Relaxed structures: P63/mmc Mg(0001) on Pm-3m BaZrO3(100)

15 cells of Mg(0001) on 7 of BaZrO3(100), with [1-210] along [012]; the film is strained by −0.1% and −3.9% in the plane and +1.0% along its normal. The learned potential PET-MAD placed the film on the substrate, for up to three pairs of terminations. DFT then relaxed up to 6 Å on each side of the interface, with the rest of the substrate held and the rest of the film rigid, and the same atoms of each slab alone.

The interface (Ba35Mg75O105Zr35), relaxed in r2SCAN+rVV10:
250
Lattice="4.1947 8.3894 0 -12.5841 4.1947 0 0 0 46.08" pbc="T T F"
O -2.106 2.092 6.939
O -10.495 6.287 6.939
O -6.301 6.287 6.939
O -2.106 6.287 6.939
O 2.089 6.287 6.939
O -6.301 10.481 6.939
O -2.106 10.481 6.939
Ba -12.577 4.197 7.089
Ba -8.383 4.197 7.089
Ba -4.188 4.197 7.089
Ba 0.007 4.197 7.089
Ba -8.383 8.392 7.089
Ba -4.188 8.392 7.089
Ba 0.007 8.392 7.089
Zr -6.291 2.097 8.981
O -4.196 2.091 9.007
Zr -2.097 2.097 8.981
O -0.001 2.091 9.007
O -10.489 4.192 9.006
O -6.294 4.192 9.006
O -2.099 4.192 9.006
O 2.095 4.192 9.006
Zr -10.486 6.291 8.981
O -8.391 6.285 9.007
Zr -6.291 6.291 8.981
O -4.196 6.285 9.007
Zr -2.097 6.291 8.981
O -0.001 6.285 9.007
Zr 2.098 6.291 8.981
O -6.294 8.387 9.006
O -2.099 8.387 9.006
O 2.095 8.387 9.006
O -8.391 10.48 9.007
Zr -6.291 10.486 8.981
O -4.196 10.48 9.007
O -2.098 2.096 11.131
O -10.487 6.29 11.131
O -6.292 6.29 11.131
O -2.098 6.29 11.131
O 2.097 6.29 11.131
O -6.293 10.485 11.131
O -2.098 10.485 11.131
Ba 0 -0.001 11.154
Ba -8.389 4.194 11.154
Ba -4.194 4.194 11.154
Ba 0 4.194 11.154
Ba -8.389 8.389 11.154
Ba -4.194 8.389 11.154
Ba 0 8.389 11.154
Zr -6.292 2.097 13.221
O -4.195 2.097 13.221
Zr -2.097 2.097 13.221
O 0 2.097 13.221
O -10.487 4.195 13.221
O -6.292 4.195 13.221
O -2.097 4.195 13.221
O 2.097 4.195 13.221
Zr -10.487 6.292 13.221
O -8.389 6.292 13.221
Zr -6.292 6.292 13.221
O -4.195 6.292 13.221
Zr -2.097 6.292 13.221
O 0 6.292 13.221
Zr 2.097 6.292 13.221
O -6.292 8.389 13.221
O -2.097 8.389 13.221
O 2.097 8.389 13.221
O -8.389 10.487 13.221
Zr -6.292 10.487 13.221
O -4.195 10.487 13.221
Ba 0 0 15.318
O -6.292 2.097 15.318
O -2.097 2.097 15.318
Ba -8.389 4.195 15.318
Ba -4.195 4.195 15.318
Ba 0 4.195 15.318
O -10.487 6.292 15.318
O -6.292 6.292 15.318
O -2.097 6.292 15.318
O 2.097 6.292 15.318
Ba -8.389 8.389 15.318
Ba -4.195 8.389 15.318
Ba 0 8.389 15.318
O -6.292 10.487 15.318
Zr -6.292 2.097 17.416
O -4.195 2.097 17.416
Zr -2.097 2.097 17.416
O 0 2.097 17.416
O -10.487 4.195 17.416
O -6.292 4.195 17.416
O -2.097 4.195 17.416
O 2.097 4.195 17.416
Zr -10.487 6.292 17.416
O -8.389 6.292 17.416
Zr -6.292 6.292 17.416
O -4.195 6.292 17.416
Zr -2.097 6.292 17.416
O 0 6.292 17.416
Zr 2.097 6.292 17.416
O -6.292 8.389 17.416
O -2.097 8.389 17.416
O 2.097 8.389 17.416
O -8.389 10.487 17.416
Zr -6.292 10.487 17.416
O -4.195 10.487 17.416
Ba 0 0 19.513
O -6.292 2.097 19.513
O -2.097 2.097 19.513
Ba -8.389 4.195 19.513
Ba -4.195 4.195 19.513
Ba 0 4.195 19.513
O -10.487 6.292 19.513
O -6.292 6.292 19.513
O -2.097 6.292 19.513
O 2.097 6.292 19.513
Ba -8.389 8.389 19.513
Ba -4.195 8.389 19.513
Ba 0 8.389 19.513
O -6.292 10.487 19.513
O -6.282 4.201 21.535
O -2.122 4.196 21.527
O 2.097 4.2 21.535
Zr -6.292 2.096 21.604
O -4.186 2.071 21.607
Zr -2.08 2.104 21.601
O -0.002 2.073 21.552
Zr -10.496 6.314 21.61
O -8.393 6.294 21.645
Zr -6.295 6.296 21.597
O -4.188 6.307 21.607
Zr -2.086 6.279 21.6
O -0.002 6.314 21.596
Zr 2.099 6.284 21.602
O -6.301 8.377 21.565
O -8.398 10.514 21.58
Zr -6.299 10.489 21.593
O -4.195 10.468 21.621
O -10.459 4.198 21.657
O -2.112 8.387 21.686
O 2.09 8.394 21.668
Ba -4.171 4.19 23.567
Ba 0.014 0.031 23.69
O -6.228 2.311 23.695
O -1.996 2.293 23.732
Ba -8.341 4.224 23.654
O -2.035 6.105 23.731
O 2.057 6.145 23.716
O -6.234 6.231 23.735
O -10.647 6.452 23.712
Ba -8.393 8.41 23.719
Ba -4.259 8.361 23.679
Ba 0.002 8.364 23.687
O -6.385 10.325 23.666
Ba 0.026 4.206 23.806
O -10.479 4.204 25.379
O -2.163 8.383 25.395
O 2.078 8.396 25.385
O -8.402 6.247 25.48
O -4.178 10.488 25.456
O -4.205 2.362 25.68
O -4.233 5.988 25.718
Zr -2.123 10.385 25.728
Zr -6.186 10.626 25.676
Zr -2.078 2.008 25.783
Zr -10.438 6.28 25.773
Zr -6.364 6.334 25.823
Zr -2.119 6.333 25.776
Zr 2.151 6.342 25.774
O -6.439 8.376 25.841
O -8.368 10.357 25.816
O 2.002 4.209 25.9
O -0.003 1.974 25.99
O -0.033 6.444 25.956
O -2.132 4.194 26.124
O -6.308 4.148 26.256
Mg -4.252 4.158 26.849
Mg -7.824 8.95 27.481
Mg -0.013 6.996 28.111
Mg 0.125 1.641 28.22
Mg -7.256 3.878 28.171
Mg -1.554 4.201 28.25
Mg 1.712 4.357 28.206
Mg -4.698 9.406 28.64
Mg -9.127 6.215 28.841
Mg 3.005 7.163 28.846
Mg -6.404 11.837 28.763
Mg -2.882 1.461 28.913
Mg -3.049 6.777 28.893
Mg -1.671 9.602 28.918
Mg -6.109 6.663 29.036
Mg 0.018 5.225 30.919
Mg -6.122 4.623 31.232
Mg -3.06 4.894 31.224
Mg -6.452 9.92 31.222
Mg -1.344 2.444 31.296
Mg -12.302 4.105 31.255
Mg -9.18 4.354 31.296
Mg -10.915 6.879 31.251
Mg 1.403 7.976 31.325
Mg -9.5 9.612 31.275
Mg -3.346 10.275 31.337
Mg -4.436 2.162 31.411
Mg -7.811 7.165 31.433
Mg -4.666 7.492 31.411
Mg -1.611 7.729 31.365
Mg -2.807 1.398 33.912
Mg 0.269 1.677 33.912
Mg -7.561 3.635 33.912
Mg -4.485 3.915 33.912
Mg -1.409 4.194 33.912
Mg 1.667 4.474 33.912
Mg -9.239 6.152 33.912
Mg -6.163 6.431 33.912
Mg -3.087 6.711 33.912
Mg -0.011 6.991 33.912
Mg 3.065 7.27 33.912
Mg -7.841 8.948 33.912
Mg -4.765 9.228 33.912
Mg -1.688 9.508 33.912
Mg -6.443 11.745 33.912
Mg -4.441 2.134 36.53
Mg -1.365 2.414 36.53
Mg -12.271 4.092 36.53
Mg -9.195 4.371 36.53
Mg -6.119 4.651 36.53
Mg -3.043 4.931 36.53
Mg 0.033 5.21 36.53
Mg -10.873 6.888 36.53
Mg -7.797 7.168 36.53
Mg -4.721 7.447 36.53
Mg -1.645 7.727 36.53
Mg 1.431 8.007 36.53
Mg -9.475 9.685 36.53
Mg -6.399 9.964 36.53
Mg -3.323 10.244 36.53
Mg -2.805 1.397 39.168
Mg 0.271 1.676 39.168
Mg -7.559 3.634 39.168
Mg -4.483 3.914 39.168
Mg -1.407 4.193 39.168
Mg 1.669 4.473 39.168
Mg -9.237 6.151 39.168
Mg -6.161 6.431 39.168
Mg -3.085 6.71 39.168
Mg -0.009 6.99 39.168
Mg 3.067 7.269 39.168
Mg -7.839 8.947 39.168
Mg -4.763 9.227 39.168
Mg -1.687 9.507 39.168
Mg -6.441 11.744 39.168

The strained slab of P63/mmc Mg(0001) alone (Mg75), relaxed in r2SCAN+rVV10:
75
Lattice="4.1947 8.3894 0 -12.5841 4.1947 0 0 0 24" pbc="T T F"
Mg -2.784 1.384 6.747
Mg -1.387 4.183 6.747
Mg -9.218 6.14 6.746
Mg -3.066 6.699 6.75
Mg -7.82 8.935 6.746
Mg -6.42 11.733 6.749
Mg 0.293 1.667 6.752
Mg -7.539 3.623 6.753
Mg -4.459 3.904 6.756
Mg 1.69 4.462 6.751
Mg -6.142 6.42 6.756
Mg 0.012 6.977 6.752
Mg 3.089 7.258 6.752
Mg -4.742 9.217 6.751
Mg -1.666 9.495 6.752
Mg -4.441 2.132 9.388
Mg -1.365 2.413 9.385
Mg -12.27 4.091 9.388
Mg -9.194 4.37 9.386
Mg -6.118 4.65 9.389
Mg -3.042 4.93 9.388
Mg 0.034 5.208 9.387
Mg -10.872 6.886 9.388
Mg -7.796 7.167 9.384
Mg -4.72 7.447 9.387
Mg -1.644 7.725 9.387
Mg 1.432 8.005 9.386
Mg -9.474 9.683 9.386
Mg -6.398 9.963 9.387
Mg -3.321 10.243 9.388
Mg -2.789 1.391 11.998
Mg 0.287 1.671 11.998
Mg -7.543 3.628 11.998
Mg -4.467 3.908 11.998
Mg -1.391 4.188 11.998
Mg 1.685 4.467 11.998
Mg -9.221 6.145 11.998
Mg -6.145 6.425 11.998
Mg -3.069 6.705 11.998
Mg 0.008 6.984 11.998
Mg 3.084 7.264 11.998
Mg -7.823 8.942 11.998
Mg -4.746 9.221 11.998
Mg -1.67 9.501 11.998
Mg -6.424 11.738 11.998
Mg -4.423 2.127 14.615
Mg -1.347 2.407 14.615
Mg -12.253 4.085 14.615
Mg -9.177 4.365 14.615
Mg -6.101 4.644 14.615
Mg -3.025 4.924 14.615
Mg 0.051 5.204 14.615
Mg -10.855 6.881 14.615
Mg -7.779 7.161 14.615
Mg -4.703 7.441 14.615
Mg -1.627 7.72 14.615
Mg 1.449 8 14.615
Mg -9.457 9.678 14.615
Mg -6.381 9.958 14.615
Mg -3.305 10.237 14.615
Mg -2.787 1.39 17.254
Mg 0.289 1.67 17.254
Mg -7.541 3.627 17.254
Mg -4.465 3.907 17.254
Mg -1.389 4.187 17.254
Mg 1.687 4.466 17.254
Mg -9.219 6.144 17.254
Mg -6.143 6.424 17.254
Mg -3.067 6.704 17.254
Mg 0.009 6.983 17.254
Mg 3.085 7.263 17.254
Mg -7.821 8.941 17.254
Mg -4.745 9.22 17.254
Mg -1.669 9.5 17.254
Mg -6.422 11.737 17.254

The interface (Ba35Mg75O105Zr35), relaxed in r2SCAN+rVV10:
250
Lattice="4.1947 8.3894 0 -12.5841 4.1947 0 0 0 46.08" pbc="T T F"
O -4.192 2.094 6.699
Zr -2.099 2.093 6.727
O 0.002 2.095 6.699
O -10.483 4.192 6.7
O -6.289 4.192 6.7
O -2.094 4.192 6.7
Zr -10.489 6.288 6.727
O -8.387 6.289 6.699
Zr -6.294 6.288 6.727
O -4.192 6.289 6.699
Zr -2.099 6.288 6.727
O 0.002 6.289 6.699
Zr 2.095 6.288 6.727
O -10.483 8.387 6.7
O -6.289 8.387 6.7
O -2.094 8.387 6.7
O 2.101 8.387 6.7
O -8.387 10.484 6.699
Zr -6.294 10.483 6.727
O -4.192 10.484 6.699
Zr -2.099 10.483 6.727
Ba -8.391 4.192 8.634
Ba -4.197 4.192 8.634
Ba -0.002 4.192 8.634
Ba -8.391 8.387 8.634
Ba -4.197 8.387 8.634
Ba -0.002 8.387 8.634
Ba 4.193 8.387 8.634
O -6.29 2.096 8.709
O -2.095 2.096 8.709
O -10.484 6.29 8.709
O -6.29 6.29 8.709
O -2.095 6.29 8.709
O 2.1 6.29 8.709
O -6.29 10.485 8.709
O -4.193 2.094 10.82
Zr -2.1 2.096 10.829
O 0.001 2.095 10.82
O -10.484 4.194 10.821
O -6.289 4.193 10.821
O -2.094 4.193 10.821
Zr -10.489 6.291 10.829
O -8.388 6.289 10.82
Zr -6.294 6.291 10.829
O -4.193 6.289 10.82
Zr -2.1 6.291 10.829
O 0.001 6.289 10.82
Zr 2.095 6.291 10.829
O -10.484 8.388 10.821
O -6.289 8.388 10.821
O -2.094 8.388 10.821
O 2.1 8.388 10.821
O -8.388 10.484 10.82
Zr -6.294 10.486 10.829
O -4.193 10.484 10.82
Zr -2.1 10.486 10.829
Ba 0 0 12.904
O -6.292 2.097 12.904
O -2.097 2.097 12.904
Ba -8.389 4.195 12.904
Ba -4.195 4.195 12.904
Ba 0 4.195 12.904
O -10.487 6.292 12.904
O -6.292 6.292 12.904
O -2.097 6.292 12.904
O 2.097 6.292 12.904
Ba -8.389 8.389 12.904
Ba -4.195 8.389 12.904
Ba 0 8.389 12.904
O -6.292 10.487 12.904
Zr -6.292 2.097 15.002
O -4.195 2.097 15.002
Zr -2.097 2.097 15.002
O 0 2.097 15.002
O -10.487 4.195 15.002
O -6.292 4.195 15.002
O -2.097 4.195 15.002
O 2.097 4.195 15.002
Zr -10.487 6.292 15.002
O -8.389 6.292 15.002
Zr -6.292 6.292 15.002
O -4.195 6.292 15.002
Zr -2.097 6.292 15.002
O 0 6.292 15.002
Zr 2.097 6.292 15.002
O -6.292 8.389 15.002
O -2.097 8.389 15.002
O 2.097 8.389 15.002
O -8.389 10.487 15.002
Zr -6.292 10.487 15.002
O -4.195 10.487 15.002
Ba 0 0 17.099
O -6.292 2.097 17.099
O -2.097 2.097 17.099
Ba -8.389 4.195 17.099
Ba -4.195 4.195 17.099
Ba 0 4.195 17.099
O -10.487 6.292 17.099
O -6.292 6.292 17.099
O -2.097 6.292 17.099
O 2.097 6.292 17.099
Ba -8.389 8.389 17.099
Ba -4.195 8.389 17.099
Ba 0 8.389 17.099
O -6.292 10.487 17.099
Zr -6.292 2.097 19.196
O -4.195 2.097 19.196
Zr -2.097 2.097 19.196
O 0 2.097 19.196
O -10.487 4.195 19.196
O -6.292 4.195 19.196
O -2.097 4.195 19.196
O 2.097 4.195 19.196
Zr -10.487 6.292 19.196
O -8.389 6.292 19.196
Zr -6.292 6.292 19.196
O -4.195 6.292 19.196
Zr -2.097 6.292 19.196
O 0 6.292 19.196
Zr 2.097 6.292 19.196
O -6.292 8.389 19.196
O -2.097 8.389 19.196
O 2.097 8.389 19.196
O -8.389 10.487 19.196
Zr -6.292 10.487 19.196
O -4.195 10.487 19.196
O -6.287 2.127 21.316
O -2.1 2.097 21.264
Ba -8.389 4.195 21.271
Ba -4.186 4.196 21.273
Ba -0.004 4.188 21.264
O -10.486 6.262 21.315
O -6.306 6.257 21.309
O -2.139 6.307 21.259
O 2.143 6.277 21.26
Ba -8.396 8.391 21.269
Ba -4.187 8.389 21.269
Ba 0.005 8.397 21.264
Ba 4.186 8.389 21.273
O -6.282 10.523 21.31
O -2.098 4.186 23.301
O 0.001 6.29 23.291
O -6.293 8.39 23.339
O 2.097 8.397 23.3
Zr -6.274 2.092 23.439
O -4.208 2.104 23.422
Zr -2.097 2.097 23.403
O 0.013 2.092 23.408
Zr -10.505 6.298 23.436
O -8.4 6.279 23.384
Zr -6.307 6.295 23.424
O -4.216 6.282 23.406
Zr -2.082 6.277 23.382
Zr 2.083 6.307 23.384
O -10.483 8.388 23.377
O -2.095 8.392 23.379
O -8.366 10.501 23.42
Zr -6.275 10.485 23.427
O -4.181 10.5 23.372
O -10.49 4.193 23.521
O -6.286 4.197 23.52
Ba -8.388 4.194 25.319
Ba -4.118 8.279 25.263
Ba -8.464 8.499 25.273
O -2.089 2.094 25.409
Ba -4.051 4.174 25.423
Ba -0.067 4.258 25.398
O -2.061 6.183 25.385
O 2.056 6.401 25.388
Ba 0.065 8.324 25.399
Ba 4.05 8.413 25.423
O -6.406 6.441 25.541
O -6.149 10.338 25.544
O -10.432 6.397 25.569
O -2.173 10.387 25.576
Mg -6.632 6.636 27.499
Mg -5.9 10.141 27.505
Mg -10.305 6.447 27.557
Mg -2.318 10.327 27.572
Mg -3.636 1.906 28.917
Mg -0.586 2.151 28.925
Mg -8.397 4.327 28.963
Mg -2.243 4.804 28.981
Mg 0.922 4.848 29.001
Mg -0.9 7.595 29.015
Mg -4.017 7.662 28.965
Mg 2.242 7.655 28.978
Mg -8.483 9.12 28.97
Mg -11.471 3.845 29.098
Mg -5.308 4.471 29.091
Mg -4.221 10.591 31.255
Mg -5.337 2.538 31.507
Mg -2.235 2.883 31.527
Mg 2.293 5.9 31.539
Mg -8.688 7.517 31.535
Mg -5.671 7.853 31.508
Mg -0.546 0.34 31.588
Mg 0.862 3.093 31.55
Mg -10.043 4.769 31.61
Mg -6.984 5.047 31.615
Mg -3.902 5.408 31.588
Mg -0.789 5.66 31.553
Mg -2.523 8.165 31.604
Mg 0.594 8.463 31.579
Mg -7.258 10.371 31.57
Mg -3.664 1.828 34.159
Mg -0.588 2.107 34.159
Mg -8.418 4.065 34.159
Mg -5.342 4.345 34.159
Mg -2.266 4.624 34.159
Mg 0.81 4.904 34.159
Mg -10.096 6.582 34.159
Mg -7.02 6.861 34.159
Mg -3.944 7.141 34.159
Mg -0.868 7.421 34.159
Mg 2.208 7.7 34.159
Mg -8.698 9.378 34.159
Mg -5.622 9.658 34.159
Mg -2.546 9.937 34.159
Mg -7.3 12.175 34.159
Mg -0.545 0.327 36.776
Mg -5.299 2.564 36.776
Mg -2.222 2.843 36.776
Mg 0.854 3.123 36.776
Mg -10.053 4.801 36.776
Mg -6.976 5.081 36.776
Mg -3.9 5.36 36.776
Mg -0.824 5.64 36.776
Mg 2.252 5.92 36.776
Mg -8.654 7.597 36.776
Mg -5.578 7.877 36.776
Mg -2.502 8.157 36.776
Mg 0.574 8.437 36.776
Mg -7.256 10.394 36.776
Mg -4.18 10.674 36.776
Mg -3.663 1.827 39.415
Mg -0.587 2.106 39.415
Mg -8.417 4.064 39.415
Mg -5.34 4.343 39.415
Mg -2.264 4.623 39.415
Mg 0.812 4.903 39.415
Mg -10.094 6.581 39.415
Mg -7.018 6.86 39.415
Mg -3.942 7.14 39.415
Mg -0.866 7.42 39.415
Mg 2.21 7.699 39.415
Mg -8.696 9.377 39.415
Mg -5.62 9.657 39.415
Mg -2.544 9.936 39.415
Mg -7.298 12.174 39.415
